Relaxed structures from a DFT study of Sn on C's site in B4C (Cm)

They can include metastable forms and reference structures, such as a clean host or a free molecule. Learned potentials proposed many of the starting structures, and made any amorphous part.

A periodic cell (B252C62Sn, charge +2), relaxed in r2SCAN:
315
Lattice="1.4589 0 13.2618 -10.6971 -8.391 -4.4211 10.6971 -8.391 4.4211" pbc="T T T"
B -8.222 -9.3 -3.21
B -8.222 -7.48 -3.209
B -5.363 -9.765 -2.163
B -5.363 -7.017 -2.162
B -8.747 -8.391 -1.804
B -4.496 -11.186 -1.632
B -4.496 -5.596 -1.632
B -6.297 -11.18 -1.535
B -6.298 -5.601 -1.536
C -5.24 -8.391 -1.336
B -6.577 -8.391 -0.852
B -2.211 -11.179 -0.848
B -2.211 -5.603 -0.848
C -7.939 -8.391 -0.386
C -3.551 -11.19 -0.34
C -3.551 -5.592 -0.34
C -2.633 -13.982 -0.023
B 0 -11.181 0.001
B -4.37 -8.391 -0.012
C -2.639 -8.391 -0.03
B 0 -5.601 0.001
C -2.635 -2.799 -0.023
B 0.876 -12.618 0.513
B -3.5 -12.545 0.525
B -3.501 -9.827 0.518
B -7.901 -9.749 0.506
B 0.87 -9.75 0.531
B -7.901 -7.033 0.506
B -3.5 -6.955 0.518
B 0.871 -7.032 0.531
B -3.502 -4.238 0.526
B 0.877 -4.164 0.513
B -0.497 -15.838 1.261
B -1.957 -14.879 1.319
B -1.986 -13.078 1.343
B 2.385 -12.092 1.342
B -6.378 -10.279 1.329
B -1.993 -9.291 1.339
B -1.993 -7.49 1.339
B -6.378 -6.502 1.328
B 2.385 -4.689 1.342
B -1.986 -3.704 1.345
B -1.957 -1.903 1.32
B -0.497 -0.943 1.261
B -0.569 -12.093 1.428
B -0.573 -10.278 1.435
B 2.377 -10.289 1.354
B -4.948 -9.298 1.419
B -4.948 -7.484 1.419
B -0.572 -6.504 1.435
B 2.378 -6.491 1.353
B -0.569 -4.688 1.428
B 1.06 -15.329 2.105
B 1.06 -1.453 2.104
B -3.424 -12.557 2.273
B 0.938 -12.613 2.267
B 5.326 -12.564 2.274
B -7.805 -9.764 2.271
B -3.43 -9.813 2.265
B 0.944 -9.765 2.278
B 5.315 -9.814 2.297
B -7.806 -7.018 2.27
B -3.43 -6.969 2.265
B 0.945 -7.016 2.278
B 5.314 -6.967 2.296
B -3.423 -4.224 2.274
B 0.938 -4.168 2.267
B 5.326 -4.217 2.274
B -2.544 -13.974 2.797
B 1.819 -11.192 2.791
B -2.555 -8.391 2.783
B 6.197 -8.391 2.81
B 1.819 -5.589 2.791
B -2.544 -2.808 2.797
B 0.024 -11.189 2.906
B -4.35 -8.391 2.888
B 4.397 -8.391 2.926
B 0.025 -5.593 2.906
C 1.052 -14.029 3.059
C -3.29 -11.184 3.096
C 5.457 -11.194 3.111
C -7.696 -8.391 3.094
C 1.081 -8.39 3.105
C -3.29 -5.598 3.096
C 5.457 -5.587 3.11
C 1.053 -2.752 3.059
B -0.297 -13.957 3.55
B 8.503 -8.391 3.545
B -0.296 -2.826 3.549
B -4.632 -11.186 3.569
B 4.11 -11.184 3.572
B -9.023 -8.391 3.623
B -0.265 -8.391 3.571
B -4.632 -5.595 3.569
B 4.111 -5.598 3.572
C -1.627 -13.944 4.113
C -5.973 -11.194 4.066
C 2.771 -11.184 4.077
C -1.605 -8.391 4.072
C 7.171 -8.391 4.082
C -5.974 -5.587 4.065
C 2.772 -5.597 4.077
C -1.626 -2.838 4.113
B 1.924 -13.981 4.4
C 3.659 -13.989 4.376
B -2.43 -11.17 4.422
C -0.692 -11.179 4.4
B 6.331 -11.185 4.424
B -6.797 -8.39 4.4
C -5.066 -8.391 4.369
B 1.951 -8.391 4.424
C 3.683 -8.391 4.406
B -2.43 -5.612 4.422
C -0.692 -5.604 4.4
B 6.331 -5.596 4.424
B 1.924 -2.8 4.401
C 3.659 -2.793 4.377
B 2.821 -12.545 4.925
B -5.919 -9.828 4.919
B 2.824 -9.827 4.948
B -1.55 -9.742 4.942
B 7.213 -9.748 4.945
B -5.919 -6.954 4.918
B -1.55 -7.04 4.942
B 2.824 -6.955 4.948
B 7.212 -7.034 4.945
B 2.82 -4.237 4.926
B -1.557 -12.585 4.952
B -1.555 -4.198 4.952
B -4.41 -9.288 5.736
B -4.41 -7.494 5.737
B 1.374 -13.05 5.838
B 4.326 -13.088 5.751
B -0.043 -12.065 5.766
B -2.993 -10.267 5.848
B -0.04 -10.274 5.766
B -7.361 -9.305 5.825
B 4.336 -9.29 5.768
B -7.362 -7.476 5.825
B 4.336 -7.491 5.768
B -2.992 -6.515 5.849
B -0.04 -6.508 5.765
B -0.043 -4.716 5.767
B 1.374 -3.731 5.838
B 4.326 -3.693 5.751
B 1.387 -14.845 5.895
B -2.999 -12.083 5.861
B 5.756 -12.092 5.856
B 5.765 -10.269 5.857
B 1.384 -9.297 5.857
B 1.384 -7.485 5.857
B 5.764 -6.513 5.856
B -2.999 -4.7 5.861
B 5.756 -4.69 5.856
B 1.388 -1.938 5.896
B -0.158 -15.559 6.097
B -0.157 -1.222 6.092
B -1.48 -12.585 6.703
B 2.898 -12.55 6.685
B -5.835 -9.815 6.661
B -1.476 -9.755 6.691
B 2.899 -9.812 6.696
B 7.297 -9.767 6.703
B -5.835 -6.966 6.661
B -1.476 -7.027 6.692
B 2.899 -6.97 6.696
B 7.298 -7.015 6.702
B -1.48 -4.197 6.702
B 2.899 -4.231 6.686
B 10.94 -8.391 6.88
B 3.777 -13.984 7.201
B -0.601 -11.17 7.212
B -4.963 -8.391 7.18
B 3.78 -8.391 7.215
B -0.6 -5.612 7.212
B 3.777 -2.798 7.202
B 1.988 -13.964 7.343
B -2.396 -11.174 7.324
B 6.357 -11.186 7.332
B -6.744 -8.39 7.256
B 1.98 -8.391 7.331
B -2.396 -5.608 7.324
B 6.357 -5.596 7.332
B 1.989 -2.818 7.343
C -5.689 -11.179 7.497
C 3.025 -11.188 7.516
C -1.338 -8.391 7.521
C 7.462 -8.391 7.534
C -5.689 -5.603 7.498
C 3.026 -5.593 7.516
C -1.371 -13.914 7.584
C -1.374 -2.869 7.587
B 1.683 -11.169 8.001
B -2.683 -8.391 7.982
B 6.089 -8.392 7.976
B 1.684 -5.612 8.001
C 0.344 -11.178 8.502
C -4.023 -8.391 8.479
C 4.748 -8.391 8.497
C 0.344 -5.604 8.502
B -9.176 -8.391 8.713
C -7.44 -8.39 8.704
Sn 10.386 -8.393 8.748
C 1.253 -13.968 8.817
B -4.826 -11.194 8.819
C -3.104 -11.192 8.813
B 3.894 -11.187 8.838
C 5.628 -11.188 8.822
B -0.477 -8.391 8.842
C 1.256 -8.391 8.821
B -4.826 -5.587 8.819
C -3.104 -5.591 8.813
B 3.894 -5.594 8.838
C 5.629 -5.595 8.822
C 1.252 -2.813 8.817
B -0.484 -13.959 8.871
B -0.484 -2.823 8.871
B 8.101 -8.39 8.974
B -3.956 -9.754 9.344
B -3.956 -7.028 9.345
B 0.386 -15.403 9.376
B -3.98 -12.63 9.368
B 4.769 -12.624 9.361
B 0.389 -12.529 9.37
B 0.394 -9.822 9.368
B 4.759 -9.75 9.367
B 0.395 -6.96 9.368
B 4.76 -7.032 9.367
B 0.389 -4.253 9.371
B -3.979 -4.152 9.368
B 4.769 -4.158 9.36
B 0.386 -1.38 9.375
B 9.016 -9.969 9.531
B 9.015 -6.813 9.531
B 1.906 -14.874 10.171
B 1.898 -13.072 10.173
B -2.471 -12.087 10.187
B 6.274 -12.094 10.194
B -5.388 -10.286 10.226
B -2.463 -10.288 10.183
B 6.233 -10.302 10.207
B 1.9 -9.29 10.188
B 1.9 -7.491 10.189
B -5.388 -6.495 10.226
B -2.462 -6.493 10.183
B 6.233 -6.479 10.205
B -2.471 -4.694 10.188
B 6.274 -4.688 10.193
B 1.898 -3.709 10.173
B 1.906 -1.908 10.173
B -1.06 -14.881 10.283
B -1.05 -13.063 10.292
B 3.32 -12.096 10.268
B 3.314 -10.28 10.271
B -1.047 -9.299 10.274
B -1.047 -7.482 10.275
B 3.315 -6.502 10.271
B 3.321 -4.686 10.268
B -1.049 -3.719 10.293
B -1.061 -1.901 10.284
B 7.623 -9.327 10.369
B 7.623 -7.457 10.37
B 0.464 -15.391 11.101
B 4.837 -12.614 11.109
B 0.468 -12.549 11.116
B 0.465 -9.81 11.116
B 4.817 -9.764 11.124
B 0.465 -6.971 11.116
B 4.818 -7.018 11.125
B 0.469 -4.232 11.117
B 4.838 -4.167 11.109
B 0.463 -1.39 11.102
B 9.064 -9.849 11.257
B 9.062 -6.934 11.257
B 1.345 -13.969 11.613
B 5.694 -11.192 11.646
B 1.339 -8.391 11.636
B 5.695 -5.59 11.646
B 1.345 -2.813 11.613
B 3.905 -11.19 11.748
B -0.457 -8.391 11.744
B 10.042 -8.392 11.729
B 3.906 -5.591 11.748
B -0.45 -13.976 11.75
B -0.45 -2.806 11.75
C 0.593 -11.182 11.943
B 8.229 -8.392 11.856
C 0.593 -5.6 11.944
C 4.955 -8.391 11.954
B 3.661 -13.943 12.362
B 3.611 -8.391 12.43
B 3.66 -2.837 12.363
B 7.981 -11.209 12.479
B 7.983 -5.575 12.475
C 2.322 -13.941 12.861
C 6.633 -11.174 12.939
C 2.276 -8.391 12.933
C 6.635 -5.607 12.938
C 2.322 -2.84 12.862
C 11.029 -8.391 12.975
C 3.189 -11.184 13.241
C 3.19 -5.597 13.241
B 5.805 -8.39 13.292
C 7.526 -8.391 13.293
B 2.416 -15.326 13.65
B 2.416 -1.455 13.651
B 6.683 -9.826 13.817
B 6.684 -6.956 13.816
B 8.205 -9.296 14.629
B 8.206 -7.485 14.629
B 5.273 -13.078 14.681
B 5.249 -9.3 14.724
B 5.249 -7.482 14.723
B 5.274 -3.704 14.681
C 11.296 -8.39 16.297

A periodic cell (B252C62Sn, charge -2), relaxed in r2SCAN:
315
Lattice="1.4589 0 13.2618 -10.6971 -8.391 -4.4211 10.6971 -8.391 4.4211" pbc="T T T"
B -8.233 -9.299 -3.19
B -8.238 -7.482 -3.187
B -5.367 -9.764 -2.168
B -5.367 -7.017 -2.165
B -8.768 -8.392 -1.779
B -4.498 -11.184 -1.645
B -4.498 -5.595 -1.64
B -6.299 -11.184 -1.538
B -6.296 -5.597 -1.539
C -5.245 -8.39 -1.338
B -2.211 -11.194 -0.856
B -2.208 -5.585 -0.854
B -6.582 -8.399 -0.838
C -3.552 -11.18 -0.356
C -7.934 -8.394 -0.37
C -3.546 -5.588 -0.35
C -2.64 -13.972 -0.037
B -0.002 -11.19 0.005
B -4.368 -8.385 -0.018
C -2.635 -8.39 -0.036
B 0.003 -5.601 0.008
C -2.631 -2.803 -0.024
B 0.944 -15.333 0.407
B 0.947 -1.454 0.408
B 0.865 -12.631 0.53
B -3.508 -12.539 0.507
B -7.906 -9.757 0.526
B -3.501 -9.822 0.51
B 0.868 -9.758 0.533
B -7.853 -7.016 0.52
B -3.487 -6.952 0.508
B 0.872 -7.033 0.533
B -3.494 -4.23 0.522
B 0.878 -4.163 0.524
B -0.501 -15.855 1.28
B -1.969 -14.874 1.324
B -1.999 -13.072 1.327
B -6.378 -10.281 1.33
B -1.993 -9.29 1.335
B -1.987 -7.491 1.336
B -6.327 -6.467 1.319
B 2.384 -4.69 1.348
B -1.984 -3.698 1.346
B -1.963 -1.898 1.323
B -0.502 -0.937 1.279
B -0.58 -12.097 1.432
B 2.367 -12.109 1.359
B -0.575 -10.283 1.433
B 2.373 -10.301 1.356
B -4.949 -9.291 1.412
B -4.928 -7.469 1.407
B -0.567 -6.503 1.438
B 2.379 -6.493 1.354
B -0.567 -4.687 1.433
B 1.04 -15.337 2.129
B 1.05 -1.45 2.131
B 0.908 -12.644 2.299
B 5.325 -12.564 2.266
B -3.444 -12.547 2.251
B -3.435 -9.805 2.259
B 0.938 -9.775 2.279
B 5.314 -9.815 2.29
B -7.795 -9.75 2.28
B -7.689 -7.009 2.272
B -3.421 -6.964 2.257
B 0.946 -7.016 2.28
B 5.317 -6.97 2.282
B -3.42 -4.21 2.271
B 0.939 -4.162 2.28
B 5.328 -4.218 2.258
B -2.571 -13.948 2.768
B 1.806 -11.205 2.797
B -2.557 -8.387 2.778
B 6.197 -8.391 2.8
B 1.822 -5.59 2.794
B -2.536 -2.789 2.794
B 0.01 -11.199 2.906
B -4.358 -8.383 2.881
B 4.398 -8.39 2.92
B 0.026 -5.588 2.908
C 0.975 -14.045 3.105
C -3.303 -11.173 3.086
C 5.452 -11.196 3.105
C -7.747 -8.371 3.082
C 1.078 -8.395 3.105
C -3.282 -5.593 3.087
C 5.452 -5.586 3.091
C 1.048 -2.76 3.077
B -9.276 -8.275 3.18
B 8.502 -8.387 3.547
B -4.64 -11.191 3.571
B 4.109 -11.194 3.587
B -0.267 -8.392 3.573
B -4.618 -5.583 3.576
B 4.114 -5.596 3.576
B -0.29 -2.712 3.615
B -0.382 -14.195 3.724
C -1.744 -13.864 4.102
C -5.975 -11.195 4.075
C 2.766 -11.183 4.077
C -1.608 -8.383 4.068
C 7.167 -8.386 4.074
C -5.952 -5.581 4.079
C 2.775 -5.602 4.08
C -1.629 -2.806 4.12
B 1.917 -13.998 4.414
C 3.671 -13.979 4.367
B -2.446 -11.152 4.421
C -0.704 -11.171 4.396
B 6.336 -11.184 4.418
B -6.884 -8.394 4.385
C -5.093 -8.387 4.361
B 1.949 -8.392 4.426
C 3.681 -8.391 4.406
B -2.425 -5.596 4.418
C -0.692 -5.594 4.399
B 6.324 -5.587 4.409
B 1.921 -2.797 4.423
C 3.663 -2.795 4.381
B -1.587 -12.561 4.938
B 2.822 -12.552 4.928
B -5.938 -9.813 4.911
B 2.824 -9.827 4.949
B -1.557 -9.736 4.939
B 7.215 -9.746 4.942
B -5.941 -6.965 4.911
B -1.554 -7.03 4.937
B 2.823 -6.957 4.95
B 7.207 -7.022 4.937
B 2.823 -4.238 4.936
B -1.553 -4.169 4.95
B 4.347 -13.062 5.738
B -4.422 -9.278 5.733
B -4.424 -7.492 5.732
B 4.331 -3.695 5.748
B -0.052 -12.082 5.76
B 5.764 -12.083 5.84
B -3.002 -10.253 5.849
B -0.046 -10.28 5.759
B 5.769 -10.275 5.847
B -7.38 -9.308 5.828
B 4.341 -9.29 5.769
B -7.381 -7.479 5.827
B 4.338 -7.489 5.768
B -3 -6.51 5.84
B -0.046 -6.502 5.763
B 5.757 -6.495 5.839
B -0.044 -4.705 5.77
B 5.748 -4.677 5.831
B 1.47 -14.867 5.945
B 1.386 -13.073 5.85
B -3.012 -12.065 5.866
B 1.381 -9.299 5.856
B 1.38 -7.485 5.857
B -3 -4.691 5.857
B 1.396 -3.745 5.859
B 1.375 -1.975 5.941
B -0.035 -1.061 6.079
B 0.421 -16.099 6.365
B -1.486 -12.594 6.69
B 2.914 -12.551 6.685
B -5.844 -9.809 6.655
B -1.481 -9.754 6.688
B 2.902 -9.809 6.697
B 7.288 -9.754 6.689
B -5.849 -6.969 6.656
B -1.483 -7.023 6.686
B 2.9 -6.973 6.698
B 7.277 -7.007 6.681
B -1.483 -4.187 6.701
B 2.915 -4.233 6.69
B 10.914 -8.412 6.928
B 3.828 -13.962 7.19
B -0.608 -11.178 7.203
B -4.974 -8.388 7.176
B 3.783 -8.391 7.222
B -0.608 -5.607 7.209
B 3.782 -2.798 7.201
B 2.043 -13.959 7.335
B -2.4 -11.177 7.319
B 6.357 -11.176 7.322
B -6.755 -8.391 7.26
B 1.98 -8.392 7.326
B -2.401 -5.603 7.315
B 6.336 -5.592 7.304
B 2.003 -2.825 7.344
C -1.343 -13.96 7.517
C -5.698 -11.173 7.496
C 3.03 -11.181 7.516
C -1.339 -8.388 7.519
C 7.35 -8.379 7.485
C -5.703 -5.605 7.499
C 3.028 -5.601 7.52
C -1.386 -2.86 7.576
B 1.683 -11.198 7.982
B -2.689 -8.394 7.969
B 1.682 -5.589 7.989
B 6.067 -8.39 8.088
C 0.346 -11.184 8.492
C -4.026 -8.39 8.474
C 4.7 -8.391 8.536
C 0.343 -5.604 8.499
B -9.183 -8.393 8.727
C -7.447 -8.393 8.716
B -0.477 -13.981 8.834
C 1.269 -13.991 8.812
B -4.831 -11.196 8.815
C -3.107 -11.192 8.806
B 3.887 -11.186 8.845
C 5.621 -11.179 8.825
B -0.477 -8.392 8.839
C 1.256 -8.393 8.819
Sn 10.354 -8.168 8.815
B -4.836 -5.589 8.819
C -3.111 -5.588 8.806
B 3.885 -5.597 8.848
C 5.614 -5.596 8.821
C 1.253 -2.813 8.826
B 8.085 -8.356 8.922
B -0.482 -2.819 8.863
B -3.97 -12.637 9.349
B -3.962 -9.755 9.34
B -3.962 -7.027 9.342
B 0.384 -15.442 9.376
B 0.394 -12.55 9.354
B 4.769 -12.619 9.365
B 0.394 -9.83 9.361
B 4.738 -9.752 9.385
B 0.395 -6.959 9.364
B 4.734 -7.031 9.385
B 8.825 -6.785 9.432
B 0.389 -4.247 9.371
B 4.758 -4.16 9.365
B -3.985 -4.149 9.361
B 0.396 -1.375 9.397
B 9.024 -9.868 9.474
B 1.896 -14.88 10.175
B 1.895 -13.085 10.173
B -2.468 -12.087 10.174
B 6.269 -12.085 10.196
B -5.394 -10.287 10.226
B -2.469 -10.288 10.175
B 6.235 -10.291 10.211
B 1.895 -9.295 10.188
B 1.895 -7.492 10.19
B -5.394 -6.499 10.229
B -2.469 -6.494 10.178
B 6.218 -6.491 10.218
B -2.473 -4.695 10.18
B 6.264 -4.688 10.192
B 1.892 -3.71 10.182
B 1.899 -1.917 10.184
B -1.059 -14.88 10.268
B -1.048 -13.069 10.267
B 3.314 -12.104 10.271
B 3.305 -10.291 10.282
B -1.05 -9.301 10.268
B 7.603 -9.294 10.32
B -1.049 -7.484 10.27
B 7.562 -7.5 10.336
B 3.302 -6.493 10.285
B 3.31 -4.684 10.277
B -1.05 -3.724 10.29
B -1.056 -1.915 10.289
B 0.457 -15.394 11.1
B 0.463 -12.556 11.105
B 4.832 -12.614 11.112
B 0.461 -9.816 11.112
B 4.809 -9.77 11.13
B 0.462 -6.975 11.114
B 4.801 -7.009 11.135
B 9.3 -6.964 11.097
B 0.464 -4.238 11.12
B 4.83 -4.168 11.113
B 0.461 -1.405 11.114
B 9.149 -9.843 11.205
B 1.335 -13.972 11.613
B 5.689 -11.191 11.645
B 1.334 -8.395 11.633
B 5.694 -5.59 11.646
B 1.34 -2.822 11.624
B -0.459 -13.974 11.737
B -0.459 -8.395 11.738
B 3.9 -11.198 11.754
B 8.219 -8.375 11.794
B 9.96 -8.436 11.848
B 3.901 -5.587 11.757
B -0.453 -2.815 11.755
C 0.594 -11.186 11.94
C 0.598 -5.61 11.948
C 4.946 -8.392 11.957
B 3.644 -13.957 12.362
B 7.974 -11.175 12.443
B 3.608 -8.395 12.433
B 8.01 -5.667 12.388
B 3.651 -2.826 12.36
C 2.309 -13.947 12.87
C 6.631 -11.175 12.935
C 2.271 -8.395 12.933
C 6.669 -5.611 12.92
C 2.319 -2.843 12.874
C 11 -8.429 13.053
C 3.185 -11.195 13.249
C 3.189 -5.596 13.247
B 5.809 -8.392 13.287
C 7.531 -8.391 13.266
B 6.687 -9.823 13.808
B 6.689 -6.961 13.801
B 8.209 -9.299 14.62
B 8.208 -7.492 14.614
B 5.269 -13.081 14.681
B 5.249 -9.303 14.718
B 5.252 -7.484 14.716
B 5.278 -3.707 14.672
C 11.294 -8.396 16.306

A periodic cell (B252C62Sn, charge -1, atomic moments summing to 0.6 μB), relaxed in r2SCAN:
315
Lattice="1.4589 0 13.2618 -10.6971 -8.391 -4.4211 10.6971 -8.391 4.4211" pbc="T T T"
B -8.229 -9.297 -3.195
B -8.229 -7.482 -3.197
B -5.365 -9.764 -2.166
B -5.364 -7.017 -2.165
B -8.762 -8.389 -1.786
B -4.497 -11.184 -1.64
B -4.495 -5.596 -1.638
B -6.297 -11.182 -1.536
B -6.294 -5.598 -1.538
C -5.244 -8.39 -1.336
B -2.209 -11.19 -0.856
B -2.206 -5.589 -0.854
B -6.582 -8.396 -0.839
C -3.548 -11.184 -0.352
C -7.937 -8.391 -0.374
C -3.544 -5.59 -0.348
C -2.634 -13.975 -0.032
B 0.002 -11.185 0.003
B -4.366 -8.387 -0.017
C -2.633 -8.391 -0.035
B 0.004 -5.6 0.007
C -2.628 -2.802 -0.023
B 0.953 -15.33 0.394
B 0.952 -1.453 0.401
B 0.874 -12.624 0.521
B -3.5 -12.542 0.514
B -7.904 -9.755 0.52
B -3.499 -9.824 0.512
B 0.872 -9.753 0.532
B -7.861 -7.019 0.518
B -3.487 -6.953 0.51
B 0.875 -7.031 0.534
B -3.491 -4.232 0.523
B 0.879 -4.162 0.522
B -0.495 -15.848 1.263
B -1.961 -14.878 1.32
B -1.99 -13.074 1.332
B -6.377 -10.279 1.329
B -1.991 -9.291 1.337
B -1.986 -7.491 1.337
B -6.333 -6.473 1.319
B 2.385 -4.688 1.348
B -1.981 -3.699 1.346
B -1.959 -1.897 1.324
B -0.497 -0.934 1.267
B -0.571 -12.095 1.428
B 2.38 -12.099 1.35
B -0.571 -10.281 1.434
B 2.378 -10.293 1.355
B -4.946 -9.293 1.412
B -4.929 -7.473 1.409
B -0.566 -6.503 1.437
B 2.381 -6.492 1.356
B -0.566 -4.687 1.432
B 1.052 -15.334 2.113
B 1.052 -1.447 2.124
B -3.429 -12.553 2.261
B 0.929 -12.625 2.282
B 5.328 -12.565 2.268
B -7.8 -9.753 2.274
B -3.432 -9.808 2.26
B 0.944 -9.769 2.278
B 5.317 -9.814 2.294
B -7.707 -7.005 2.267
B -3.421 -6.966 2.259
B 0.948 -7.014 2.281
B 5.319 -6.968 2.29
B -3.417 -4.214 2.272
B 0.94 -4.161 2.277
B 5.328 -4.216 2.265
B -2.548 -13.964 2.775
B 1.816 -11.197 2.795
B -2.556 -8.389 2.78
B 6.2 -8.391 2.805
B 1.823 -5.588 2.795
B -2.533 -2.795 2.796
B 0.02 -11.193 2.906
B -4.357 -8.386 2.88
B 4.401 -8.39 2.925
B 0.027 -5.588 2.908
C 1.028 -14.036 3.082
C -3.296 -11.179 3.089
C 5.456 -11.196 3.107
C -7.769 -8.369 3.072
C 1.082 -8.392 3.106
C -3.281 -5.595 3.088
C 5.456 -5.585 3.1
C 1.049 -2.755 3.072
B -9.274 -8.263 3.215
B 8.505 -8.39 3.547
B -0.322 -14.042 3.624
B -4.636 -11.189 3.57
B 4.114 -11.191 3.585
B -0.264 -8.389 3.573
B -4.618 -5.586 3.576
B 4.114 -5.594 3.578
B -0.29 -2.742 3.605
C -1.676 -13.905 4.11
C -5.972 -11.195 4.072
C 2.77 -11.184 4.079
C -1.605 -8.388 4.069
C 7.172 -8.388 4.078
C -5.953 -5.581 4.077
C 2.775 -5.599 4.081
C -1.626 -2.823 4.124
B 1.927 -13.994 4.418
C 3.674 -13.98 4.372
B -2.437 -11.162 4.42
C -0.696 -11.175 4.398
B 6.338 -11.185 4.42
B -6.891 -8.392 4.382
C -5.097 -8.388 4.355
B 1.952 -8.391 4.427
C 3.684 -8.39 4.408
B -2.425 -5.603 4.419
C -0.691 -5.599 4.4
B 6.33 -5.589 4.417
B 1.92 -2.794 4.42
C 3.664 -2.793 4.381
B -1.568 -12.571 4.947
B 2.825 -12.549 4.932
B -5.94 -9.813 4.907
B -1.553 -9.74 4.94
B 7.217 -9.747 4.945
B -5.94 -6.965 4.907
B -1.552 -7.035 4.939
B 7.212 -7.027 4.942
B 2.823 -4.235 4.936
B 2.826 -9.826 4.95
B 2.826 -6.955 4.951
B -1.554 -4.183 4.953
B 4.349 -13.066 5.744
B -4.422 -9.282 5.728
B -4.423 -7.495 5.727
B -0.045 -12.081 5.768
B 5.767 -12.087 5.844
B -3 -10.261 5.845
B -0.042 -10.28 5.761
B -7.38 -9.307 5.825
B 4.342 -9.29 5.771
B -7.38 -7.477 5.825
B 4.339 -7.489 5.771
B -2.999 -6.515 5.84
B -0.044 -6.504 5.764
B 5.765 -6.498 5.848
B -0.043 -4.708 5.772
B 5.756 -4.679 5.842
B 4.333 -3.694 5.752
B 1.389 -13.07 5.855
B -3.004 -12.076 5.862
B 5.771 -10.276 5.851
B 1.383 -9.298 5.857
B 1.382 -7.484 5.857
B -3 -4.697 5.859
B 1.391 -3.737 5.858
B 1.378 -1.96 5.936
B 1.459 -14.867 5.955
B -0.041 -1.047 6.068
B 0.256 -16.002 6.279
B -1.481 -12.596 6.696
B 2.917 -12.548 6.687
B -5.843 -9.81 6.651
B -1.479 -9.757 6.688
B 2.902 -9.809 6.698
B 7.292 -9.759 6.694
B -5.845 -6.97 6.652
B -1.482 -7.026 6.688
B 2.9 -6.97 6.698
B 7.288 -7.015 6.689
B -1.484 -4.192 6.702
B 2.913 -4.23 6.69
B 10.924 -8.397 6.901
B 3.823 -13.963 7.194
B -0.605 -11.177 7.207
B -4.971 -8.39 7.172
B 3.776 -8.39 7.222
B -0.606 -5.61 7.21
B 3.782 -2.796 7.202
B 2.039 -13.954 7.34
B -2.398 -11.179 7.319
B 6.361 -11.18 7.325
B -6.751 -8.392 7.254
B 1.978 -8.391 7.327
B -2.399 -5.607 7.317
B 6.351 -5.595 7.317
B 2.002 -2.823 7.341
C -1.36 -13.956 7.536
C -5.695 -11.173 7.495
C 3.032 -11.18 7.519
C -1.338 -8.392 7.519
C 7.352 -8.387 7.507
C -5.696 -5.607 7.497
C 3.031 -5.599 7.522
C -1.387 -2.863 7.579
B 1.687 -11.19 7.99
B -2.687 -8.392 7.971
B 6.036 -8.394 8.033
B 1.685 -5.591 7.993
C 0.347 -11.182 8.495
C -4.026 -8.391 8.472
C 4.696 -8.391 8.534
C 0.346 -5.604 8.499
B -9.177 -8.391 8.716
C -7.442 -8.392 8.709
B -0.48 -13.976 8.842
C 1.267 -13.984 8.814
B -4.83 -11.193 8.817
C -3.106 -11.192 8.808
B 3.892 -11.186 8.846
C 5.626 -11.181 8.826
B -0.475 -8.392 8.84
C 1.257 -8.393 8.819
Sn 10.314 -8.234 8.756
B -4.831 -5.589 8.818
C -3.107 -5.59 8.808
B 3.892 -5.596 8.847
C 5.625 -5.598 8.826
C 1.254 -2.81 8.822
B 8.097 -8.374 8.937
B -0.482 -2.819 8.863
B -3.96 -9.754 9.341
B -3.959 -7.028 9.342
B 0.385 -15.427 9.379
B -3.974 -12.633 9.358
B 4.771 -12.62 9.365
B 0.393 -12.545 9.358
B 0.396 -9.827 9.364
B 4.748 -9.753 9.384
B 0.397 -6.959 9.365
B 4.747 -7.03 9.386
B 8.83 -6.812 9.446
B -3.981 -4.151 9.363
B 0.391 -4.247 9.37
B 4.764 -4.159 9.365
B 0.4 -1.377 9.392
B 9.025 -9.898 9.484
B 1.898 -14.876 10.177
B 1.896 -13.08 10.174
B -2.469 -12.086 10.178
B 6.273 -12.087 10.197
B -5.391 -10.285 10.227
B -2.466 -10.287 10.177
B 6.24 -10.294 10.218
B 1.899 -9.294 10.188
B 1.899 -7.492 10.189
B -5.39 -6.498 10.228
B -2.465 -6.495 10.179
B 6.229 -6.49 10.231
B -2.47 -4.695 10.182
B 6.27 -4.691 10.194
B 1.896 -3.71 10.179
B 1.902 -1.916 10.182
B -1.059 -14.878 10.275
B -1.047 -13.066 10.274
B 3.317 -12.102 10.271
B 3.31 -10.289 10.282
B -1.047 -9.301 10.27
B 7.618 -9.31 10.343
B -1.047 -7.484 10.271
B 3.309 -6.495 10.284
B 3.316 -4.684 10.276
B -1.047 -3.723 10.29
B -1.054 -1.912 10.286
B 7.588 -7.495 10.364
B 0.46 -15.391 11.101
B 0.465 -12.553 11.108
B 4.835 -12.615 11.112
B 0.464 -9.813 11.113
B 4.814 -9.769 11.132
B 0.465 -6.973 11.115
B 4.807 -7.011 11.138
B 9.245 -6.966 11.141
B 0.467 -4.236 11.119
B 4.835 -4.167 11.113
B 0.463 -1.402 11.11
B 9.14 -9.852 11.212
B 1.339 -13.969 11.613
B 5.691 -11.192 11.648
B 1.337 -8.393 11.634
B 1.343 -2.82 11.621
B -0.455 -13.973 11.742
B -0.456 -8.393 11.739
B 5.694 -5.588 11.651
B 3.903 -11.197 11.753
B 8.224 -8.387 11.815
B 9.98 -8.436 11.839
B 3.903 -5.586 11.756
B -0.45 -2.813 11.754
C 0.596 -11.183 11.941
C 0.6 -5.607 11.947
C 4.951 -8.392 11.96
B 3.652 -13.953 12.356
B 3.611 -8.392 12.433
B 7.998 -5.632 12.423
B 3.655 -2.828 12.359
B 7.973 -11.188 12.454
C 2.318 -13.942 12.864
C 6.629 -11.176 12.94
C 2.274 -8.392 12.933
C 6.655 -5.608 12.931
C 2.322 -2.842 12.871
C 11.005 -8.417 13.045
C 3.189 -11.19 13.246
C 3.191 -5.595 13.247
B 5.812 -8.391 13.291
C 7.533 -8.393 13.277
B 6.688 -9.824 13.813
B 6.691 -6.959 13.809
B 8.212 -9.298 14.625
B 8.21 -7.49 14.621
B 5.274 -13.08 14.68
B 5.253 -9.3 14.722
B 5.254 -7.482 14.721
B 5.277 -3.704 14.677
C 11.296 -8.394 16.3
